Relaxed structures: ReW on amorphous HfO2

The learned potential PET-MAD made the oxide and the electrode by melting and quenching. DFT then relaxed the atoms toward forces of 0.1 eV/Å.

A periodic stack of oxide and electrode (Hf42O84Re40W40), relaxed in r2SCAN:
206
Lattice="10.5 0 0 0 10.5 0 0 0 26.8141" pbc="T T T"
O 3.806 0.997 0.116
O 8.757 2.652 0.098
O 10.465 9.524 0.071
Hf 3.679 5.261 0.387
Hf 5.38 10.231 0.402
O 6.888 8.753 0.932
Hf 6.634 6.605 1.026
O 1.3 1.85 1.224
O 0.044 7.345 1.185
O 8.974 0.293 1.689
O 5.325 5.233 1.658
O 0.352 4.179 1.839
O 4.452 9.104 1.773
O 3.168 3.974 1.871
O 3.091 6.564 1.978
O 1.743 9.599 1.976
O 5.981 0.721 2.159
Hf 10.303 9.132 2.178
O 8.244 6.003 2.256
Hf 10.211 5.893 2.559
Hf 1.771 3.01 2.892
O 6.198 7.249 2.95
Hf 6.579 9.183 2.979
Hf 3.102 8.364 3.062
Hf 8.831 1.361 3.405
Hf 4.178 5.222 3.423
O 8.658 8.337 3.38
Hf 4.67 1.277 3.638
O 0.821 7.429 3.598
O 2.654 1.35 3.744
O 4.956 3.237 3.807
O 0.065 2.418 4.004
O 10.14 10.371 3.972
O 4.906 9.754 4.165
O 7.559 0.085 4.252
O 9.488 5.254 4.284
Hf 7.679 6.452 4.315
O 7.831 2.812 4.392
O 2.489 4.284 4.385
O 6.03 5.331 4.495
O 3.759 6.966 4.521
O 2.17 9.329 4.794
Hf 1.178 0.686 5.243
O 6.922 8.272 5.239
Hf 8.813 9.266 5.409
O 5.421 1.46 5.524
Hf 6.165 3.505 5.496
Hf 9.436 3.618 5.592
Hf 1.094 7.783 5.591
O 9.507 7.349 5.844
O 7.794 4.77 6.136
Hf 5.85 10.014 6.061
O 9.884 1.669 6.257
O 0.224 9.622 6.254
O 2.188 1.941 6.446
O 0.569 4.438 6.413
O 4.497 4.564 6.409
Hf 2.512 3.923 6.552
O 2.248 6.458 6.598
Hf 4.301 6.9 6.685
O 4.365 8.868 6.721
O 7.749 10.348 6.787
Re 9.192 7.268 7.934
W 7.726 4.522 8.172
W 9.482 1.954 8.261
W 0.282 9.736 8.274
W 0.157 4.296 8.403
W 5.08 4.37 8.464
W 7.98 9.339 8.489
W 1.725 1.481 8.606
W 1.515 6.777 8.579
Re 6.626 6.973 8.733
Re 6.888 2.181 8.815
Re 5.252 9.248 8.767
Re 4.251 1.262 8.993
Re 2.58 9.184 9.373
W 2.69 3.768 9.513
W 3.899 6.588 9.498
W 9.12 5.549 10.221
Re 10.377 8.117 10.171
Re 8.84 0.397 10.317
Re 6.183 0.364 10.657
W 0.298 2.769 10.656
Re 5.031 3.067 10.701
Re 6.193 5.6 10.777
Re 0.911 0.102 10.922
Re 1.245 5.601 10.865
W 7.782 3.169 10.982
W 7.795 7.91 11.075
W 4.802 8.546 11.219
W 3.284 1.028 11.358
W 2.105 8.211 11.762
W 3.772 6.037 12.076
Re 2.594 3.582 12.283
Re 10.058 6.89 12.474
Re 9.889 9.417 12.596
Re 8.817 1.492 12.759
Re 10.162 4.12 12.792
W 7.908 5.637 12.779
W 7.322 9.713 12.888
Re 6.024 1.724 12.956
Re 5.493 4.263 12.992
W 0.889 1.671 13.14
Re 5.848 7.256 13.191
Re 4.707 10.021 13.344
Re 1.634 5.851 13.547
Re 2.111 10.052 13.793
W 3.639 2.122 14.12
Re 7.71 3.428 14.1
Re 0.68 7.974 14.54
W 3.427 7.825 14.588
W 8.364 7.881 14.615
W 3.873 4.983 14.792
Re 1.524 3.782 14.976
Re 6.652 5.666 15.105
W 9.753 10.284 15.053
Re 7.011 0.516 15.177
W 9.824 5.431 15.185
W 9.65 2.397 15.31
Re 5.964 8.591 15.572
W 5.74 2.868 15.73
Re 1.585 1.346 15.773
Re 3.985 0.161 15.851
W 1.87 6.278 16.485
W 1.694 9.3 16.596
W 4.916 6.166 16.945
Re 10.077 7.897 16.895
W 8.019 4.182 16.999
Re 3.436 3.267 17.055
Re 7.725 6.81 17.165
Re 8.005 9.505 17.179
Re 8.107 1.652 17.3
Re 0.454 3.437 17.337
Re 3.96 8.482 17.296
Re 10.3 0.312 17.566
W 5.576 0.354 17.841
W 2.568 1.114 18.079
W 10.056 5.577 18.177
W 5.989 3.2 18.413
W 6.079 8.417 18.602
W 4.233 4.849 19.03
W 6.708 5.605 19.144
O 5.89 1.539 19.674
O 2.129 1.582 20.138
Hf 1.027 3.465 20.053
O 10.447 5.34 20.098
Hf 7.251 0.017 20.379
Hf 0.29 0.304 20.395
Hf 4.084 2.185 20.527
O 2.971 4.097 20.646
O 6.372 8.674 20.578
O 10.134 2.211 20.76
O 5.028 6.084 20.809
O 7.667 6.031 20.86
O 9.035 10.237 21.082
O 1.537 9.404 21.336
Hf 9.427 5.522 21.836
O 5.223 3.497 21.89
O 9.818 7.623 21.893
Hf 6.398 7.152 22.029
O 3.918 1.023 22.139
O 8.439 3.711 22.141
O 6.651 0.866 22.174
O 0.581 4.03 22.315
Hf 3.968 5.113 22.267
Hf 1.251 7.803 22.494
O 2.231 6.066 22.601
O 0.723 0.937 22.671
Hf 2.478 0.064 22.936
Hf 9.928 2.391 22.904
Hf 6.795 2.816 22.857
O 7.044 8.798 23.1
O 7.919 6.353 23.367
O 4.927 6.599 23.413
O 3.018 8.654 23.365
O 3.223 3.818 23.725
O 10.372 6.066 23.713
Hf 8.934 8.163 23.771
O 8.286 1.616 23.929
Hf 6.756 0.063 24.138
Hf 1.421 4.788 24.248
O 0.455 8.57 24.182
O 5.603 2.002 24.461
O 7.269 4.003 24.471
O 10.212 3.569 24.647
O 2.576 0.834 24.793
O 8.456 9.798 24.928
Hf 3.962 7.843 25.005
Hf 8.806 5.338 25.094
Hf 3.726 2.446 25.215
O 5.242 9.479 25.223
O 2.43 6.33 25.451
O 9.045 7.306 25.604
O 0.275 1.305 25.868
O 2.199 3.68 26.017
Hf 6.82 3.116 26.147
Hf 0.647 7.539 26.09
O 0.132 5.353 26.196
O 2.447 8.773 26.158
O 6.905 0.919 26.302
Hf 9.018 0.533 26.438
O 4.892 3.686 26.395
O 4.973 6.763 26.432
O 7.513 5.102 26.656
Hf 1.836 0.196 26.799
Hf 0.282 3.217 26.779

A periodic stack of oxide and electrode (Hf42O84Re40W40), relaxed in r2SCAN:
206
Lattice="10.5 0 0 0 10.5 0 0 0 26.3403" pbc="T T T"
O 4.658 0.514 0.439
Hf 6.554 10.163 0.681
O 0.814 5.679 0.81
Hf 2.236 7.181 0.827
O 6.593 8.05 0.884
O 4.355 3.04 1.414
Hf 0.542 1.746 1.476
O 6.695 3.864 1.57
O 2.424 0.789 1.686
O 3.85 6.199 1.675
Hf 9.159 8.272 1.813
O 3.212 8.738 1.772
O 8.289 10.136 1.772
O 9.45 3.029 1.855
O 0.618 8.406 1.919
O 8.947 6.269 2.195
Hf 4.393 1.137 2.477
O 1.425 3.323 2.464
Hf 10.366 4.802 2.513
Hf 4.968 7.812 2.507
O 5.656 9.739 2.537
Hf 5.024 4.508 2.742
O 6.154 6.236 2.806
O 6.422 1.436 2.897
Hf 7.785 2.949 3.081
O 0.308 0.577 3.168
Hf 1.839 9.682 3.263
O 8.012 8.291 3.598
O 4.104 2.606 3.891
Hf 7.403 10.254 3.928
O 3.541 0.034 3.974
O 9.018 4.413 4.01
O 1.03 5.271 4.109
Hf 7.753 6.148 4.09
O 3.731 5.081 4.193
O 1.588 7.92 4.215
O 8.548 1.503 4.282
Hf 2.326 3.566 4.277
O 6.515 4.154 4.263
O 4.312 7.752 4.407
O 1.934 1.858 5.122
Hf 2.716 6.554 5.11
O 9.445 6.679 5.055
Hf 10.355 1.158 5.269
O 6.119 9.777 5.323
O 1.175 10.007 5.425
O 6.436 6.492 5.638
Hf 10.363 8.365 5.572
O 9.056 9.956 5.606
Hf 3.812 1.103 5.768
O 10.217 2.985 6.149
Hf 10.316 5.08 6.076
O 2.063 4.444 6.171
Hf 5.388 8.141 6.258
O 5.264 2.515 6.374
Hf 6.32 4.407 6.498
O 1.134 6.771 6.481
O 8.293 4.796 6.63
O 3.641 9.613 6.622
O 3.778 6.872 6.845
W 1.716 10.005 7.513
Re 9.178 10.139 7.755
W 10.153 2.484 8.123
W 2.478 4.119 8.072
Re 10.228 7.823 8.168
W 2.308 6.808 8.339
W 5.07 2.008 8.373
Re 2.512 1.623 8.484
Re 8.701 5.688 8.473
W 4.271 9.981 8.563
W 4.593 5.474 8.72
W 6.922 9.591 9.011
W 7.706 1.634 9.212
Re 6.633 7.06 9.2
Re 6.749 4.1 9.391
Re 0.381 5.27 9.443
W 0.16 0.472 9.644
Re 1.742 8.634 9.873
Re 1.494 3.035 10.327
W 9.036 8.302 10.255
W 4.398 8.088 10.427
W 4.153 3.125 10.577
Re 9.204 3.085 10.563
Re 5.737 0.53 10.848
Re 2.664 5.764 10.764
W 2.902 0.413 10.876
W 5.616 5.505 11.242
W 8.415 5.67 11.215
Re 8.531 0.312 11.465
Re 6.727 8.481 11.641
Re 6.717 2.973 11.797
Re 0.306 6.941 11.784
W 0.341 9.573 12.013
Re 0.38 4.432 12.14
Re 0.339 1.695 12.295
W 2.574 8.147 12.418
Re 2.46 3.075 12.815
Re 4.702 9.622 12.804
W 4.68 1.732 13.011
Re 4.579 6.868 13.128
W 8.688 8.277 13.315
W 8.761 3.043 13.393
W 2.328 0.264 13.49
Re 4.531 4.377 13.536
W 7.111 0.474 13.578
W 7.033 5.612 13.627
Re 2.025 5.633 13.835
W 9.666 5.753 13.903
W 9.832 0.4 14.284
W 0.889 8.199 14.409
Re 6.292 8.267 14.4
Re 6.274 3.081 14.726
W 0.642 2.953 14.931
W 3.668 8.406 15.242
Re 5.176 0.243 15.399
W 3.234 2.287 15.43
Re 5.529 5.871 15.813
Re 8.222 4.612 15.919
Re 8.281 7.17 15.925
W 7.98 9.881 15.9
W 1.79 0.057 15.95
W 8.31 2.04 16.023
Re 0.463 5.796 16.064
Re 3.066 4.793 16.195
Re 10.181 8.753 16.513
Re 6.038 8.392 16.949
Re 5.329 2.548 16.995
Re 1.985 7.853 17.103
Re 10.329 0.85 17.314
Re 10.337 3.74 17.472
W 3.892 10.224 17.62
W 1.93 2.367 17.817
W 6.531 0.479 17.862
W 4.149 6.89 17.86
Re 7.327 6.101 17.996
Re 7.587 3.093 18.235
W 1.688 5.424 18.435
W 9.996 6.91 18.446
Re 5.533 4.569 18.465
W 1.302 9.881 18.616
O 0.079 8.39 19.688
O 7.092 10.162 19.66
O 8.908 2.38 19.838
O 2.327 2.451 19.828
Hf 9.084 4.537 19.927
O 4.447 7.232 19.855
Hf 5.424 8.985 19.885
O 8.171 6.504 19.957
Hf 3.687 0.965 20.336
O 4.864 4.627 20.345
O 1.958 5.371 20.433
O 5.606 1.835 20.521
O 1.696 0.047 20.594
Hf 0.415 1.986 20.575
Hf 7.606 1.178 20.857
O 0.134 3.864 21.13
Hf 3.597 6.139 21.213
O 9.566 0.406 21.383
Hf 0.301 9.319 21.436
O 4.397 9.848 21.439
O 6.315 8.163 21.672
O 7.47 3.092 21.83
Hf 5.443 3.379 21.823
O 1.79 7.371 21.941
Hf 0.519 5.711 22.038
Hf 7.741 6.861 21.951
O 9.531 7.884 22.179
O 3.87 2.11 22.255
O 9.015 5.255 22.349
O 6.784 0.248 22.583
O 1.067 1.921 22.694
O 3.844 4.652 22.688
O 6.397 5.359 22.8
O 4.079 7.248 22.924
Hf 5.41 9.086 23.312
O 0.857 9.454 23.448
O 1.29 4.526 23.526
Hf 2.715 2.962 23.576
Hf 7.881 4.103 23.673
O 7.897 7.523 23.945
Hf 2.352 7.98 23.901
O 9.001 2.432 24.039
O 6.293 2.787 24.068
O 0.459 6.809 24.194
Hf 7.459 1.015 24.291
Hf 9.671 8.417 24.306
O 3.688 9.496 24.327
Hf 0.22 1.324 24.449
Hf 4.616 5.654 24.354
O 9.172 10.406 24.482
O 2.424 1.396 24.818
O 5.59 7.399 24.811
O 6.466 9.843 24.979
O 4.005 3.744 25.07
O 8.88 5.128 25.183
Hf 0.339 4.959 25.317
O 2.927 6.427 25.275
O 6.271 5.01 25.533
Hf 7.243 6.826 25.749
O 0.502 3.005 25.783
O 1.796 8.628 25.822
Hf 2.753 10.435 26.093
Hf 5.68 3.12 26.226
O 9.058 7.894 26.171
O 0.611 0.431 26.293
O 7.047 1.564 26.253

A periodic stack of oxide and electrode (Hf42O84Re40W40), relaxed in r2SCAN:
206
Lattice="10.5 0 0 0 10.5 0 0 0 26.0494" pbc="T T T"
O 0.875 0.715 0.087
Hf 0.609 3.942 0.191
O 7.46 3.026 0.748
Hf 5.628 9.566 0.719
O 6.622 5.511 1.002
O 9.151 6.142 1.138
O 4.484 2.801 1.201
O 1.282 5.768 1.161
O 3.629 0.215 1.352
O 7.017 8.034 1.414
Hf 9.925 0.767 1.508
O 9.844 2.992 1.513
O 3.818 6.201 1.522
O 1.947 8.438 1.536
O 2.067 3.429 1.683
O 9.628 9.191 1.698
Hf 6.161 1.883 1.825
Hf 8.254 4.426 2.045
O 6.968 0.019 2.062
Hf 0.095 7.376 2.074
O 4.716 8.547 2.248
Hf 5.684 6.71 2.412
Hf 3.03 1.788 2.537
O 1.116 0.872 2.609
Hf 2.614 5.065 2.858
Hf 7.987 9.179 3.199
O 4.87 1.196 3.349
O 7.299 2.79 3.271
O 6.857 5.255 3.439
Hf 3.003 8.203 3.36
O 1.516 6.734 3.484
O 9.256 0.464 3.556
O 9.397 4.968 3.699
O 4.024 3.713 3.818
O 9.458 7.751 3.844
O 4.164 6.485 3.986
O 6.863 7.706 3.971
O 1.571 4.178 4.438
O 1.41 9.172 4.351
O 2.485 1.46 4.587
Hf 0.649 0.508 4.661
Hf 8.189 6.306 4.8
O 7.002 10.319 4.813
Hf 8.093 1.677 4.897
Hf 6.016 4.122 4.939
O 4.139 8.996 4.869
Hf 4.97 0.287 5.126
O 10.1 2.192 5.321
O 6.094 2.21 5.493
O 8.156 3.781 5.632
Hf 10.37 4.222 5.582
Hf 2.976 3.188 5.669
Hf 0.569 7.897 5.812
O 6.438 5.917 5.86
O 9.895 6.182 5.985
Hf 4.673 7.173 5.979
O 2.536 7.23 6.118
O 4.446 4.479 6.289
O 4.058 1.488 6.566
O 6.041 8.486 6.631
O 1.534 3.795 6.908
W 7.187 10.094 7.074
Re 8.749 2.384 7.437
Re 9.677 9.913 7.408
W 6.031 1.751 7.5
Re 2.447 7.717 8.052
Re 3.967 0.163 8.233
W 5.233 4.505 8.212
Re 1.432 10.129 8.269
Re 5.253 8.554 8.516
W 10.408 7.771 8.845
W 1.999 3.426 8.887
Re 0.01 1.704 9.079
W 7.565 3.66 9.246
Re 8.089 0.83 9.404
Re 7.098 6.215 9.442
Re 7.741 8.819 9.439
Re 4.27 6.389 9.462
Re 4.798 2.564 9.723
Re 1.714 6.011 9.974
Re 9.525 5.602 10.081
W 2.568 1.146 10.233
Re 5.535 10.475 10.299
W 3.095 8.789 10.402
W 10.232 9.781 10.397
Re 0.492 3.629 10.869
W 3.225 4.091 11.116
Re 5.895 7.786 11.23
W 5.747 4.769 11.299
W 6.977 2.094 11.415
W 8.598 7.444 11.575
W 0.814 7.619 11.688
Re 10.001 1.385 11.868
Re 7.686 10.059 11.853
W 8.397 4.361 12.021
W 3.672 6.731 12.201
Re 1.692 10.285 12.282
W 4.408 1.875 12.421
W 4.571 9.606 12.57
Re 1.966 2.373 12.844
W 1.492 5.313 12.965
Re 6.585 6.027 13.445
W 9.727 9.364 13.434
Re 10.245 3.509 13.635
Re 8.364 1.566 13.832
Re 6.252 3.147 13.751
W 9.678 6.511 13.778
Re 7.215 8.482 13.846
W 4.056 4.595 13.9
W 1.834 8.366 14.053
Re 5.988 0.314 14.439
W 4.689 7.756 14.448
W 3.252 0.322 14.537
W 0.56 0.669 14.832
Re 8.148 4.285 14.84
W 1.902 3.403 15.22
W 2.581 6.297 15.541
W 4.506 2.5 15.619
W 8.221 6.855 15.841
W 5.557 5.495 15.934
Re 8.452 10.128 15.856
Re 0.022 5.168 15.983
Re 7.038 1.928 16.218
W 9.707 2.379 16.209
W 0.069 8.139 16.292
Re 6.263 8.719 16.39
Re 2.414 9.225 16.505
Re 4.561 0.111 16.918
Re 2.243 1.59 16.94
W 3.595 4.439 17.305
W 8.009 4.225 17.396
Re 4.162 7.58 17.424
W 0.181 0.087 17.651
W 0.912 3.576 17.88
Re 1.568 6.593 17.855
Re 5.848 3.234 18.041
W 6.749 6.703 17.997
W 8.539 8.738 18.195
Re 9.498 6.154 18.274
Re 8.661 1.374 18.498
W 6.636 10.446 18.488
O 4.038 4.348 19.325
O 4.181 8.174 19.432
O 0.985 10.276 19.516
O 1 3.415 19.913
O 6.276 6.374 19.898
O 2.038 6.868 19.948
Hf 0.503 8.383 19.944
O 6.128 2.929 20.07
O 9.333 5.369 20.236
Hf 7.441 4.678 20.303
Hf 4.069 6.276 20.285
O 8.977 8.618 20.333
O 6.101 10.073 20.434
Hf 0.738 1.53 20.461
O 9.158 1.562 20.517
Hf 0.815 5.312 20.537
Hf 3.918 9.825 20.474
O 3.064 1.336 20.762
Hf 7.067 8.086 20.833
Hf 4.234 3.203 21.042
Hf 7.134 1.576 21.376
O 2.12 9.093 21.392
O 2.757 4.986 21.464
O 5.319 4.848 21.647
O 5.035 7.511 21.754
O 0.194 7.216 22.009
O 5.245 1.737 22.115
O 7.624 3.482 22.078
O 7.767 6.193 22.089
O 0.311 4.59 22.44
O 1.115 1.635 22.457
O 4.274 9.863 22.578
O 7.021 8.901 22.697
Hf 3.243 1.072 22.975
O 3.464 3.174 23.081
Hf 1.341 8.466 23.168
O 7.795 0.968 23.265
Hf 6.5 4.93 23.266
Hf 9.535 5.944 23.304
O 10.153 9.862 23.34
Hf 2.127 4.76 23.425
O 2.695 6.873 23.629
Hf 5.202 8.302 23.565
O 1.994 10.284 23.974
Hf 8.338 9.586 24.085
Hf 0.226 1.235 24.244
O 5.899 6.509 24.389
O 5.928 3.37 24.486
O 8.982 7.616 24.47
O 8.144 5.12 24.561
O 9.616 2.82 24.837
O 0.609 5.49 24.77
O 3.73 1.144 24.933
O 1.698 2.946 24.88
Hf 7.621 2.187 24.98
O 3.289 4.93 25.206
O 6.667 8.826 25.165
Hf 4.09 3.047 25.303
O 1.315 8.247 25.259
O 4.064 8.603 25.48
O 8.875 0.483 25.585
Hf 7.535 6.805 25.775
Hf 2.601 6.754 25.868
O 6.175 0.965 25.964
Hf 2.428 9.904 25.984

A periodic stack of oxide and electrode (Hf42O84Re40W40), relaxed in r2SCAN:
206
Lattice="10.5 0 0 0 10.5 0 0 0 26.599" pbc="T T T"
O 9.618 0.468 0.232
O 9.056 8.336 0.177
Hf 2.897 7.47 0.326
O 5.053 0.682 0.548
O 1.31 1.912 0.62
Hf 3.42 2.163 0.608
O 8.86 5.987 0.837
Hf 7.235 7.368 0.774
O 8.6 2.986 0.974
O 3.938 5.955 1.132
O 1.254 6.577 1.197
O 3.086 9.226 1.305
O 7.258 10.125 1.288
O 5.18 3.072 1.43
O 6.513 5.482 1.635
Hf 6.915 1.8 1.717
O 5.567 7.927 1.92
O 0.658 9.734 1.933
O 2.751 3.666 1.982
Hf 4.974 9.861 2.096
Hf 9.14 9.698 2.202
Hf 8.489 4.663 2.287
O 3.316 1.136 2.427
Hf 1.86 5.243 2.625
O 8.147 7.918 2.629
O 10.486 4.39 2.89
O 8.543 0.949 2.959
Hf 5.099 6.105 3.037
O 7.304 3.213 3.1
O 5.757 0.926 3.201
Hf 2.013 10.336 3.313
Hf 3.866 2.846 3.607
O 3.149 6.562 3.598
O 0.895 1.326 3.877
O 4.035 9.499 3.899
O 7.801 5.576 4.061
O 5.171 4.305 4.169
O 9.422 9.39 4.238
O 2.334 4.075 4.39
Hf 7.591 7.747 4.506
Hf 0.346 3.076 4.589
O 5.586 7.232 4.607
Hf 8.297 0.714 4.931
O 1.726 9.193 4.923
O 6.909 9.642 4.966
O 3.732 1.592 5.084
O 8.945 2.707 5.093
Hf 7.025 3.722 5.08
Hf 5.114 0.196 5.321
Hf 3.493 7.802 5.401
O 0.137 4.945 5.549
O 6.585 1.745 5.595
O 9.017 7.445 5.87
Hf 0.035 8.87 5.991
O 1.581 7.098 6.089
O 1.357 2.748 6.325
O 9.554 0.139 6.425
Hf 2.021 4.897 6.491
O 4.371 9.226 6.47
O 3.803 6.04 6.571
O 7.598 4.685 6.699
Hf 9.291 5.648 6.788
W 1.404 1.986 8.074
W 1.422 7.477 8.095
Re 9.507 0.57 8.358
Re 3.74 5.916 8.643
W 0.674 5.004 9.024
Re 5.867 10.174 9.134
Re 3.244 0.539 9.236
Re 7.648 2.218 9.23
Re 6.238 7.388 9.2
Re 3.751 8.5 9.203
Re 2.998 3.565 9.309
W 9.698 7.23 9.252
W 0.878 9.778 9.403
Re 8.198 4.812 9.531
W 8.247 9.386 9.814
Re 5.133 2.069 9.943
W 10.285 2.714 9.901
Re 5.609 4.703 9.88
Re 1.721 6.979 10.509
W 2.009 1.685 11.074
W 7.637 7.06 11.131
Re 4.164 6.593 11.344
W 5.498 8.831 11.374
Re 2.627 9.245 11.437
W 9.652 0.497 11.503
W 6.767 0.643 11.483
W 7.951 2.925 11.533
W 1.958 4.526 11.536
W 9.848 5.355 11.477
Re 10.266 8.396 11.652
Re 4.293 3.571 11.942
W 4.212 0.741 12.248
W 6.47 5.079 12.323
Re 0.006 2.713 12.589
Re 8.054 9.166 12.779
Re 1.657 0.209 13.329
W 1.494 7.402 13.341
W 8.981 6.722 13.637
Re 3.458 5.664 13.703
Re 6.148 7.277 13.688
W 3.818 8.514 13.741
Re 5.822 2.205 13.84
Re 8.22 1.289 13.894
W 2.614 2.762 13.851
W 8.359 4.009 13.883
W 0.717 4.904 13.908
Re 6.008 10.018 13.941
W 10.229 9.559 14.413
W 5.484 4.542 14.722
Re 3.791 0.58 14.904
Re 10.337 2.546 15.066
W 8.085 8.599 15.6
Re 7.183 6.177 15.824
W 0.375 7.139 15.829
W 2.227 9.004 15.875
W 9.529 4.861 15.988
Re 4.077 2.897 16.121
W 2.105 4.683 16.147
Re 1.408 1.019 16.248
W 3.975 6.575 16.24
W 9.116 0.641 16.344
W 6.304 0.787 16.259
Re 7.375 3.166 16.338
W 5.419 8.804 16.276
Re 3.666 0.557 17.469
Re 5.518 4.893 17.47
W 0.22 9.434 17.696
Re 9.231 7.232 17.766
W 9.945 2.65 17.89
Re 7.873 9.513 17.953
Re 0.346 4.957 18.125
Re 3.74 8.59 18.12
W 1.843 6.969 18.186
W 6.457 7.2 18.209
Re 5.202 2.312 18.343
Re 1.987 2.522 18.264
W 8.067 4.848 18.366
Re 7.522 1.506 18.566
Re 3.364 4.569 18.583
W 5.688 10.072 19.056
O 0.71 9.915 19.597
O 9.105 2.036 19.753
O 6.363 2.352 20.144
O 7.795 4.683 20.231
O 3.929 8.964 20.182
O 1.817 7.155 20.31
Hf 0.439 1.273 20.381
O 6.136 6.822 20.437
Hf 4.151 6.875 20.375
O 3.428 4.932 20.718
Hf 1.223 5.291 20.768
Hf 10.492 8.382 20.8
O 6.185 10.046 20.996
O 8.489 8.267 21.054
Hf 4.482 3.002 21.164
O 9.986 6.285 21.159
Hf 7.954 3.031 21.401
Hf 7.927 6.348 21.468
O 9.585 10.396 21.539
O 3.901 1.168 21.701
O 9.963 2.826 22.002
Hf 4.375 9.765 21.957
O 1.291 1.115 22.209
Hf 7.667 9.577 22.308
O 6.051 3.391 22.394
O 0.927 8.452 22.542
O 3.899 7.616 22.576
O 7.748 1.335 22.658
O 8.282 4.66 22.736
O 3.339 3.342 22.838
O 1.277 5.134 22.838
O 7.126 7.442 23.001
Hf 9.918 1.074 23.239
O 5.769 9.517 23.48
O 3.121 9.959 23.615
Hf 2.599 1.538 23.67
Hf 10.045 4.491 23.773
Hf 2.259 8.099 23.857
O 8.846 9.849 23.982
Hf 6.585 2.398 24.129
O 4.746 1.562 24.209
Hf 2.769 4.623 24.272
O 9.746 6.397 24.334
Hf 5.634 7.327 24.32
O 1.348 3.061 24.464
O 4.596 5.567 24.495
O 9.108 2.576 24.554
O 0.675 0.635 24.74
O 2.085 6.387 25.158
Hf 4.906 10.325 25.249
O 6.839 0.825 25.371
O 4.017 8.288 25.359
O 6.598 3.555 25.658
O 2.987 0.674 25.789
O 6.522 6.291 25.819
O 1.252 8.532 25.782
O 6.487 8.727 25.813
Hf 8.161 9.943 25.815
O 3.59 3.687 25.905
O 10.446 4.567 25.929
Hf 10.336 6.654 26.166
Hf 10.144 2.629 26.318
Hf 5.334 4.74 26.495
Hf 1.19 10.412 26.57
